Relaxed structures from a DFT study of N in place of O at the head-to-tail 90° domain wall on (011) in polar orthorhombic (Pca21) HfO2

They can include metastable forms and reference structures, such as a clean host or a free molecule. Learned potentials proposed many of the starting structures, and made any amorphous part.

The defect with the wall at one place (Hf88NO175, charge -1), relaxed in r2SCAN+rVV10:
264
Lattice="7.1141 5.2312 0 0 10.4624 0 3.5564 -0.0795 39.3342" pbc="T T T"
O 1.435 3.364 0.294
O 1.435 8.595 0.294
O 4.85 3.731 0.762
O 1.612 6.046 0.815
O 4.85 8.962 0.762
O 1.612 11.277 0.815
Hf 6.669 7.962 0.857
Hf 6.669 13.193 0.857
Hf 3.155 2.462 0.962
O 5.025 6.368 1.003
Hf 3.155 7.694 0.962
O 5.025 11.599 1.003
O 6.773 9.697 2.115
O 6.773 14.929 2.115
O 2.94 4.058 2.497
O 2.94 9.289 2.497
Hf 4.823 5.041 2.622
O 7.157 7.108 2.608
Hf 4.823 10.272 2.622
O 7.157 12.339 2.608
Hf 1.32 5.401 2.775
O 3.183 6.655 2.775
Hf 1.32 10.632 2.775
O 3.183 11.886 2.775
O 4.948 8.538 3.851
O 4.948 13.769 3.851
O 1.134 3.812 4.332
O 5.429 5.921 4.343
O 1.135 9.044 4.332
O 5.429 11.152 4.343
Hf 2.989 2.781 4.412
Hf 2.989 8.012 4.412
O 1.407 1.214 4.618
O 1.407 6.446 4.618
Hf 6.643 7.676 4.56
Hf 6.643 12.908 4.56
O 3.168 4.533 5.606
O 3.168 9.764 5.605
O 3.666 7.153 6.11
O 6.441 9.244 6.109
O 3.666 12.384 6.11
O 6.441 14.475 6.11
Hf 1.189 5.054 6.2
Hf 1.19 10.286 6.2
Hf 4.856 5.396 6.327
Hf 4.856 10.628 6.326
O 6.72 6.619 6.401
O 6.72 11.85 6.401
O 1.379 3.3 7.38
O 1.379 8.531 7.38
O 4.647 3.835 7.886
O 1.89 5.918 7.888
O 4.646 9.066 7.886
O 1.89 11.149 7.889
Hf 6.506 8.016 7.981
Hf 6.506 13.247 7.981
Hf 3.071 2.447 8.107
Hf 3.07 7.677 8.107
O 4.927 6.456 8.177
O 4.927 11.688 8.177
O 6.706 4.545 9.149
O 6.705 9.777 9.147
O 2.86 4.011 9.663
O 7.212 7.156 9.665
O 2.86 9.241 9.665
O 7.213 12.388 9.665
Hf 4.719 5.065 9.761
Hf 4.718 10.295 9.758
Hf 1.28 5.4 9.885
Hf 1.281 10.632 9.886
O 3.138 6.622 9.957
O 3.138 11.853 9.958
O 4.916 3.305 10.928
O 4.915 8.537 10.93
O 1.072 3.838 11.432
O 5.424 5.922 11.444
O 1.073 9.07 11.435
O 5.426 11.154 11.44
Hf 2.928 2.787 11.538
Hf 2.929 8.015 11.538
O 1.346 1.23 11.735
O 1.347 6.463 11.734
Hf 6.604 7.684 11.669
Hf 6.605 12.919 11.668
O 3.125 4.532 12.733
O 3.123 9.757 12.738
O 3.627 1.915 13.212
O 6.41 4.022 13.215
O 3.631 7.146 13.217
O 6.412 9.25 13.213
Hf 8.251 10.308 13.315
Hf 8.251 15.539 13.318
Hf 4.824 10.624 13.446
Hf 4.822 5.392 13.465
O 6.657 6.633 13.514
O 6.659 11.867 13.511
O 1.32 3.342 14.53
O 8.422 13.797 14.531
O 1.779 0.743 14.983
O 4.677 3.811 14.977
O 1.773 5.963 14.988
O 4.685 9.049 14.984
Hf 6.484 7.987 15.125
Hf 6.474 13.218 15.127
Hf 3.036 2.498 15.211
Hf 3.032 7.726 15.206
O 4.884 6.436 15.315
O 4.881 11.669 15.288
O 6.675 4.431 16.501
O 6.668 9.675 16.474
O 2.897 9.335 16.635
O 2.902 4.078 16.705
O 7.129 7.08 16.809
O 7.069 12.286 16.828
Hf 4.667 10.328 16.903
O 3.026 1.462 17.008
Hf 4.691 5.105 16.962
Hf 8.412 5.349 17.01
O 2.97 6.713 16.997
Hf 8.405 10.573 17.011
O 4.91 3.367 18.19
O 4.888 8.687 18.172
O 8.555 14.125 18.633
N 4.902 6.178 18.676
O 8.525 8.87 18.66
O 4.83 11.312 18.679
Hf 3.146 2.47 18.814
Hf 3.229 7.624 18.827
Hf 6.655 7.798 18.758
Hf 6.759 13.096 18.76
O 8.412 6.275 18.865
O 8.393 11.509 18.873
O 6.669 4.329 20.087
O 6.634 9.562 20.051
O 3.366 4.022 20.378
O 3.375 9.243 20.389
Hf 8.592 4.978 20.496
Hf 8.576 10.194 20.495
O 6.346 12.224 20.526
O 3.155 1.399 20.614
Hf 5.009 5.38 20.581
O 6.435 6.978 20.58
Hf 4.999 10.574 20.63
O 3.119 6.611 20.658
O 8.506 8.499 21.802
O 8.505 13.72 21.791
O 5.189 8.958 22.244
Hf 3.335 2.704 22.287
O 5.173 3.708 22.263
O 8.095 5.866 22.274
Hf 3.34 7.936 22.293
O 8.032 11.085 22.255
Hf 6.802 12.846 22.442
O 4.916 6.368 22.497
Hf 6.814 7.606 22.471
O 4.906 11.578 22.492
O 3.164 4.445 23.548
O 3.174 9.667 23.558
O 2.7 1.846 24.028
O 7 3.955 24.028
O 2.681 7.076 24.02
O 6.995 9.185 24.041
Hf 5.135 4.983 24.065
Hf 5.138 10.217 24.079
Hf 8.601 5.323 24.214
Hf 8.59 10.557 24.201
O 6.72 6.554 24.305
O 6.71 11.797 24.292
O 4.96 3.25 25.329
O 4.959 8.474 25.323
O 4.454 5.849 25.796
O 8.79 8.988 25.812
O 4.459 11.082 25.803
O 8.79 14.217 25.814
Hf 6.938 7.944 25.874
Hf 6.936 13.177 25.866
Hf 3.265 2.377 25.987
Hf 3.262 7.604 25.982
O 8.513 6.376 26.08
O 8.506 11.604 26.072
O 6.745 4.463 27.095
O 6.742 9.692 27.096
O 3.463 3.947 27.591
Hf 8.727 4.993 27.648
O 6.24 7.083 27.583
O 3.465 9.176 27.588
Hf 8.725 10.226 27.645
O 6.243 12.315 27.581
Hf 5.047 5.329 27.76
Hf 5.047 10.562 27.767
O 3.184 1.331 27.859
O 3.18 6.563 27.854
O 8.526 8.476 28.867
O 8.528 13.707 28.87
Hf 3.398 2.715 29.426
O 5.251 3.763 29.365
O 8.027 5.856 29.36
Hf 3.399 7.945 29.425
O 5.251 8.995 29.366
O 8.027 11.087 29.359
Hf 6.833 7.61 29.548
Hf 6.833 12.842 29.548
O 4.968 6.378 29.634
O 4.97 11.611 29.637
O 3.199 4.465 30.645
O 3.2 9.696 30.644
O 7.034 3.951 31.145
O 9.815 7.087 31.137
O 7.034 9.182 31.145
O 9.815 12.318 31.137
Hf 5.183 5 31.205
Hf 5.183 10.231 31.206
Hf 8.621 5.333 31.328
Hf 8.621 10.565 31.328
O 6.756 6.565 31.417
O 6.757 11.797 31.417
O 4.99 3.255 32.432
O 4.99 8.486 32.433
O 4.489 5.861 32.912
O 8.813 8.997 32.915
O 4.489 11.092 32.912
O 8.814 14.228 32.915
Hf 6.971 7.944 32.989
Hf 6.971 13.176 32.989
Hf 3.294 2.392 33.11
Hf 3.294 7.622 33.11
O 8.544 6.383 33.196
O 8.544 11.615 33.196
O 6.778 4.437 34.263
O 6.778 9.668 34.263
O 3.472 3.961 34.691
O 6.281 7.067 34.688
O 3.472 9.192 34.691
O 6.28 12.298 34.688
Hf 8.76 5.014 34.773
Hf 8.76 10.245 34.773
Hf 5.067 5.319 34.894
Hf 5.067 10.55 34.894
O 3.239 1.35 34.965
O 3.239 6.581 34.965
O 8.587 8.523 36.036
O 8.587 13.755 36.036
O 5.168 3.722 36.477
O 8.171 5.935 36.466
O 5.168 8.953 36.477
O 8.17 11.166 36.466
Hf 3.394 2.665 36.584
Hf 6.852 7.67 36.65
Hf 3.394 7.896 36.584
Hf 6.852 12.901 36.65
O 5.007 6.332 36.756
O 5.007 11.563 36.756
O 6.98 4.063 38.095
O 6.98 9.295 38.095
O 10.313 9.557 38.051
O 10.313 14.788 38.051
O 9.967 6.966 38.313
O 9.967 12.197 38.313
Hf 5.204 5.006 38.368
Hf 5.204 10.237 38.368
Hf 8.585 5.319 38.47
O 6.886 6.678 38.456
Hf 8.585 10.55 38.47
O 6.886 11.909 38.456

The defect with the wall at one place (Hf88NO175, charge -1), relaxed in r2SCAN+rVV10:
264
Lattice="7.1141 5.2312 0 0 10.4624 0 3.5564 -0.0795 39.3342" pbc="T T T"
O 1.425 3.36 0.301
O 1.425 8.591 0.301
O 4.84 3.725 0.767
O 1.605 6.04 0.823
O 4.84 8.956 0.767
O 1.605 11.271 0.823
Hf 6.66 7.956 0.865
Hf 6.66 13.187 0.865
Hf 3.144 2.457 0.97
O 5.016 6.362 1.009
Hf 3.144 7.688 0.97
O 5.016 11.593 1.009
O 6.766 9.69 2.123
O 6.766 14.921 2.123
O 2.934 4.05 2.506
O 2.934 9.281 2.506
Hf 4.817 5.033 2.629
O 7.152 7.1 2.616
Hf 4.817 10.264 2.629
O 7.152 12.331 2.616
Hf 1.314 5.391 2.783
O 3.177 6.646 2.783
Hf 1.314 10.623 2.783
O 3.177 11.877 2.783
O 4.945 8.528 3.859
O 4.945 13.759 3.859
O 1.133 3.801 4.341
O 1.133 9.032 4.341
Hf 2.988 2.769 4.422
O 5.427 5.91 4.352
Hf 2.988 8 4.422
O 5.427 11.141 4.352
O 1.405 1.202 4.627
O 1.406 6.433 4.627
Hf 6.64 7.664 4.569
Hf 6.641 12.896 4.568
O 3.169 4.52 5.616
O 3.169 9.751 5.616
O 3.668 7.139 6.12
O 6.443 9.229 6.121
O 3.668 12.371 6.12
O 6.443 14.461 6.121
Hf 1.19 5.04 6.21
Hf 1.191 10.271 6.21
Hf 4.858 5.382 6.337
Hf 4.858 10.613 6.336
O 6.722 6.604 6.41
O 6.722 11.836 6.41
O 1.383 3.283 7.388
O 1.384 8.514 7.389
O 4.651 3.819 7.898
O 1.897 5.9 7.899
O 4.652 9.05 7.897
O 1.897 11.131 7.9
Hf 6.512 7.999 7.992
Hf 6.511 13.231 7.992
Hf 3.075 2.428 8.118
Hf 3.075 7.659 8.117
O 4.933 6.438 8.189
O 4.933 11.67 8.188
O 6.714 4.529 9.159
O 6.714 9.761 9.157
O 2.864 3.987 9.675
O 7.226 7.14 9.676
O 2.865 9.218 9.675
O 7.227 12.372 9.675
Hf 4.725 5.042 9.772
Hf 4.725 10.273 9.769
Hf 1.29 5.381 9.896
Hf 1.291 10.612 9.898
O 3.149 6.6 9.969
O 3.148 11.832 9.97
O 4.93 3.277 10.93
O 4.931 8.509 10.93
O 1.075 3.822 11.45
O 5.445 5.897 11.455
Hf 2.941 7.997 11.549
O 1.08 9.053 11.451
O 5.445 11.129 11.452
Hf 2.938 2.768 11.55
O 1.362 1.208 11.748
O 1.363 6.441 11.747
Hf 6.618 7.654 11.678
Hf 6.62 12.891 11.675
O 3.146 4.534 12.7
O 3.147 9.759 12.707
O 3.653 1.905 13.228
O 6.411 3.987 13.225
O 3.664 7.14 13.23
O 6.404 9.214 13.232
Hf 8.268 10.272 13.325
Hf 8.271 15.505 13.332
Hf 4.835 5.378 13.466
O 6.694 6.597 13.529
Hf 4.832 10.616 13.455
O 6.689 11.83 13.523
O 1.365 3.279 14.478
O 1.359 8.506 14.478
O 1.883 0.663 15.011
O 4.62 3.811 14.983
O 1.871 5.895 15.002
O 4.619 9.062 15.013
Hf 6.484 8.002 15.106
Hf 6.478 13.229 15.103
Hf 3.051 2.435 15.24
Hf 3.047 7.662 15.228
O 4.913 6.453 15.31
O 4.905 11.678 15.302
O 6.701 4.527 16.242
O 6.687 9.767 16.262
O 2.841 3.986 16.802
O 7.251 7.167 16.776
O 2.834 9.227 16.793
O 7.194 12.373 16.796
Hf 4.725 5.066 16.917
Hf 4.695 10.284 16.884
Hf 8.37 5.383 17.018
Hf 8.38 10.608 17.015
O 3.123 1.365 17.089
O 3.088 6.62 17.06
O 4.895 3.255 18.06
O 4.894 8.565 18.076
N 5.403 5.921 18.586
O 8.187 9.068 18.581
O 5.419 11.128 18.581
O 8.186 14.275 18.582
Hf 2.907 2.766 18.661
Hf 2.937 7.979 18.659
Hf 6.567 7.611 18.783
Hf 6.592 12.896 18.791
O 8.473 6.442 18.878
O 8.458 11.663 18.873
O 3.11 9.719 19.906
O 3.099 4.457 19.964
O 3.629 1.885 20.357
O 6.413 3.965 20.385
Hf 8.234 5.048 20.444
O 3.568 7.127 20.391
O 6.402 9.21 20.381
Hf 8.232 10.269 20.442
Hf 4.828 5.388 20.499
Hf 4.816 10.587 20.564
O 6.655 11.836 20.643
O 6.704 6.607 20.698
O 8.413 8.564 21.739
O 8.419 13.807 21.74
O 8.899 5.942 22.14
O 4.722 3.751 22.197
O 4.685 9.012 22.164
O 8.826 11.195 22.154
Hf 3.042 2.477 22.315
Hf 3.027 7.692 22.339
Hf 6.47 7.945 22.257
Hf 6.487 13.162 22.253
O 4.884 6.392 22.439
O 4.892 11.597 22.43
O 6.691 4.36 23.75
O 6.673 9.592 23.743
O 2.904 4.069 23.823
O 2.91 9.287 23.855
Hf 4.682 5.044 24.023
O 7.068 7.012 23.975
Hf 4.677 10.283 24.041
O 7.041 12.236 23.992
O 3.028 1.464 24.134
Hf 8.42 5.346 24.121
O 3.013 6.678 24.146
Hf 8.408 10.57 24.134
O 4.896 3.347 25.345
O 4.901 8.573 25.338
O 4.793 6.033 25.813
O 8.574 8.895 25.802
O 4.77 11.259 25.825
O 8.574 14.124 25.815
Hf 3.171 2.437 25.943
Hf 3.17 7.672 25.939
Hf 6.763 7.887 25.861
Hf 6.763 13.128 25.866
O 8.421 6.297 25.998
O 8.411 11.53 26.006
O 6.67 4.397 27.171
O 6.668 9.625 27.164
O 3.379 4.033 27.522
O 3.382 9.263 27.524
Hf 8.613 4.999 27.624
O 6.327 7.041 27.637
Hf 8.61 10.229 27.623
O 6.319 12.274 27.637
O 3.152 1.402 27.767
Hf 5.011 5.357 27.76
O 3.155 6.634 27.76
Hf 5.012 10.586 27.77
O 8.502 8.506 28.903
O 8.504 13.737 28.904
Hf 3.341 2.727 29.413
O 5.189 3.752 29.36
O 8.046 5.882 29.372
Hf 3.342 7.957 29.411
O 5.191 8.983 29.361
O 8.045 11.114 29.369
O 4.921 6.383 29.622
Hf 6.807 7.63 29.565
O 4.92 11.615 29.626
Hf 6.806 12.864 29.564
O 3.171 4.465 30.66
O 3.173 9.695 30.66
O 6.996 3.974 31.145
O 9.807 7.094 31.137
O 6.997 9.205 31.145
O 9.808 12.325 31.136
Hf 5.142 5.009 31.203
Hf 5.143 10.239 31.205
Hf 8.598 5.343 31.329
Hf 8.597 10.575 31.329
O 6.725 6.579 31.414
O 6.727 11.811 31.413
O 4.968 3.269 32.446
O 4.968 8.5 32.447
O 4.47 5.871 32.916
O 8.786 9 32.916
O 4.471 11.103 32.916
O 8.785 14.231 32.916
Hf 6.943 7.953 32.994
Hf 6.942 13.185 32.993
Hf 3.27 2.401 33.112
Hf 3.27 7.631 33.111
O 8.522 6.389 33.194
O 8.522 11.62 33.194
O 6.759 4.441 34.273
O 6.758 9.673 34.273
O 3.449 3.969 34.694
O 6.266 7.07 34.693
O 3.449 9.2 34.694
O 6.266 12.301 34.692
Hf 8.739 5.02 34.775
Hf 8.739 10.251 34.775
Hf 5.046 5.323 34.897
Hf 5.046 10.554 34.897
O 3.219 1.358 34.967
O 3.219 6.589 34.966
O 8.569 8.53 36.043
O 8.569 13.761 36.043
O 5.149 3.722 36.48
O 8.159 5.941 36.472
O 5.149 8.953 36.48
O 8.159 11.172 36.472
Hf 3.375 2.668 36.589
Hf 3.375 7.899 36.589
Hf 6.835 7.672 36.655
Hf 6.835 12.903 36.655
O 4.991 6.332 36.76
O 4.991 11.563 36.761
O 6.965 4.065 38.098
O 6.965 9.297 38.098
O 10.299 9.556 38.059
O 10.299 14.787 38.059
O 9.956 6.965 38.319
O 9.956 12.196 38.319
Hf 5.189 5.005 38.373
Hf 5.189 10.236 38.373
Hf 8.571 5.318 38.474
O 6.873 6.679 38.461
Hf 8.571 10.549 38.474
O 6.873 11.91 38.461
